Relaxed structures: Fm-3m CaO(100) on Pna21 BeSiN2(010)

2 cells of CaO(100) on 1 of BeSiN2(010), with [010] along [001]; the film is strained by +3.7% and −2.5% in the plane and +0.1% along its normal. The learned potential PET-MAD placed the film on the substrate, for up to three pairs of terminations. DFT then relaxed up to 6 Å on each side of the interface, with the rest of the substrate held and the rest of the film rigid, and the same atoms of each slab alone.

The interface (12 Be, 16 Ca, 24 N, 16 O and 12 Si atoms), relaxed in r2SCAN+rVV10:
80
Lattice="4.6722 0 0 0 4.9695 0 0 0 48" pbc="T T F"
N 0.585 2.895 6.654
N 2.971 4.52 6.721
Si 2.186 3.055 6.883
Be 4.576 4.339 6.876
Be 0.004 2.042 7.994
N 2.92 2.042 8.043
N 0.595 0.374 8.095
Si 2.341 0.424 8.066
N 0.569 2.905 9.546
Si 0.003 4.543 9.537
N 2.925 4.585 9.512
Be 2.33 2.905 9.568
N 0.564 0.425 10.94
Be 2.338 0.41 10.952
Si 0.003 2.063 10.953
N 2.926 2.091 10.97
N 0.59 2.878 12.371
Si 2.339 2.907 12.389
N 2.9 4.547 12.406
Be 0.002 4.559 12.39
N 0.59 0.394 13.84
Si 2.339 0.422 13.823
Be 0.002 2.075 13.822
N 2.9 2.062 13.805
N 2.926 4.576 15.241
N 0.564 2.907 15.276
Be 2.338 2.895 15.259
Si 0.003 4.548 15.258
N 0.564 0.422 16.674
Be 2.338 0.41 16.691
Si 0.003 2.063 16.692
N 2.926 2.091 16.709
N 0.589 2.877 18.12
Si 2.339 2.906 18.126
N 2.905 4.545 18.133
Be 0.003 4.557 18.123
Si 2.342 0.425 19.535
N 2.902 2.065 19.537
N 0.591 0.389 19.566
Be 4.669 2.069 19.576
Si 0.007 4.554 21
N 2.931 4.576 20.969
N 0.577 2.931 21.094
Be 2.34 2.901 21.051
Be 2.26 0.599 22.155
N 0.622 0.456 22.353
N 2.931 2.047 22.383
Si 4.612 2.038 22.454
O 0.271 2.477 24.127
Ca 2.557 2.452 24.564
Ca 0.258 4.832 24.551
O 2.601 4.845 24.807
O 2.591 2.394 27.048
Ca 2.593 4.89 27.023
Ca 0.251 2.393 27.097
O 0.259 4.888 27.051
O 0.256 2.398 29.43
Ca 2.592 2.398 29.43
Ca 0.256 4.882 29.43
O 2.592 4.882 29.43
Ca 0.256 2.398 31.828
O 2.592 2.398 31.828
O 0.256 4.882 31.828
Ca 2.592 4.882 31.828
O 0.256 2.398 34.226
Ca 2.592 2.398 34.226
Ca 0.256 4.882 34.226
O 2.592 4.882 34.226
Ca 0.256 2.398 36.624
O 2.592 2.398 36.624
O 0.256 4.882 36.624
Ca 2.592 4.882 36.624
O 0.255 2.396 39.002
Ca 2.592 2.4 39.012
Ca 0.256 4.884 39.012
O 2.591 4.88 39.002
O 2.591 2.393 41.341
O 0.255 4.878 41.341
Ca 0.256 2.396 41.372
Ca 2.592 4.881 41.372

The strained slab of Fm-3m CaO(100) alone (16 Ca and 16 O atoms), relaxed in r2SCAN+rVV10:
32
Lattice="4.6722 0 0 0 4.9695 0 0 0 30.24" pbc="T T F"
O 0.264 2.39 6.806
Ca 2.6 2.391 6.785
Ca 0.264 4.876 6.785
O 2.6 4.875 6.806
Ca 0.264 2.391 9.14
O 2.6 2.391 9.13
O 0.264 4.876 9.13
Ca 2.6 4.876 9.14
O 0.265 2.392 11.523
Ca 2.601 2.392 11.523
Ca 0.265 4.876 11.523
O 2.601 4.876 11.523
Ca 0.265 2.392 13.921
O 2.601 2.392 13.921
O 0.265 4.876 13.921
Ca 2.601 4.876 13.921
O 0.265 2.392 16.319
Ca 2.601 2.392 16.319
Ca 0.265 4.876 16.319
O 2.601 4.876 16.319
Ca 0.265 2.392 18.717
O 2.601 2.392 18.717
O 0.265 4.876 18.717
Ca 2.601 4.876 18.717
O 0.264 2.389 21.095
Ca 2.6 2.393 21.105
Ca 0.264 4.878 21.105
O 2.6 4.874 21.095
O 2.6 2.387 23.434
O 0.264 4.872 23.434
Ca 0.265 2.39 23.465
Ca 2.601 4.875 23.465

The interface (12 Be, 16 Ca, 24 N, 16 O and 12 Si atoms), relaxed in r2SCAN+rVV10:
80
Lattice="4.6722 0 0 0 4.9695 0 0 0 48" pbc="T T F"
N 0.619 0.455 6.731
N 2.988 2.101 6.667
Si 2.255 0.672 6.92
Be 4.55 1.942 6.875
Be 2.351 2.931 8.02
N 0.571 2.904 8.111
Si 0.01 4.538 8.073
N 2.936 4.565 8.062
N 0.56 0.411 9.521
Si 0.004 2.058 9.546
Be 2.334 0.413 9.58
N 2.931 2.089 9.559
N 0.593 2.878 10.953
Si 2.339 2.907 10.967
N 2.9 4.547 10.985
Be 0.002 4.559 10.968
N 0.59 0.394 12.418
Si 2.339 0.422 12.401
Be 0.002 2.075 12.4
N 2.9 2.062 12.383
Be 2.338 2.895 13.838
Si 0.003 4.548 13.836
N 2.926 4.576 13.819
N 0.564 2.907 13.854
N 0.564 0.422 15.253
Be 2.338 0.41 15.269
Si 0.003 2.063 15.271
N 2.926 2.091 15.288
N 0.59 2.878 16.689
Si 2.339 2.907 16.706
N 2.9 4.547 16.724
Be 0.002 4.559 16.707
N 0.591 0.397 18.148
Si 2.341 0.423 18.139
Be 0 2.074 18.134
N 2.899 2.065 18.132
N 2.928 4.573 19.548
N 0.557 2.899 19.583
Be 2.333 2.9 19.592
Si 0.001 4.544 19.552
N 0.577 0.426 20.982
Si 0.001 2.058 21.012
Be 2.354 0.409 21.051
N 2.93 2.067 21.1
Be 4.556 4.456 22.193
N 0.611 2.942 22.358
N 2.96 4.551 22.386
Si 2.33 2.998 22.454
O 2.583 2.507 24.137
Ca 2.593 0.174 24.526
Ca 0.216 2.549 24.578
O 0.27 0.136 24.786
Ca 0.254 0.099 27.008
O 0.247 2.593 27.022
O 2.592 0.099 27.054
Ca 2.581 2.598 27.081
O 0.251 0.106 29.416
Ca 2.587 0.106 29.416
Ca 0.251 2.591 29.416
O 2.587 2.591 29.416
Ca 0.251 0.106 31.814
O 2.587 0.106 31.814
O 0.251 2.591 31.814
Ca 2.587 2.591 31.814
O 0.251 0.106 34.212
Ca 2.587 0.106 34.212
Ca 0.251 2.591 34.212
O 2.587 2.591 34.212
Ca 0.251 0.106 36.61
O 2.587 0.106 36.61
O 0.251 2.591 36.61
Ca 2.587 2.591 36.61
O 0.25 0.104 38.988
Ca 2.587 0.108 38.997
Ca 0.251 2.593 38.997
O 2.586 2.589 38.988
O 2.587 0.102 41.327
O 0.251 2.587 41.327
Ca 0.251 0.105 41.358
Ca 2.588 2.59 41.358
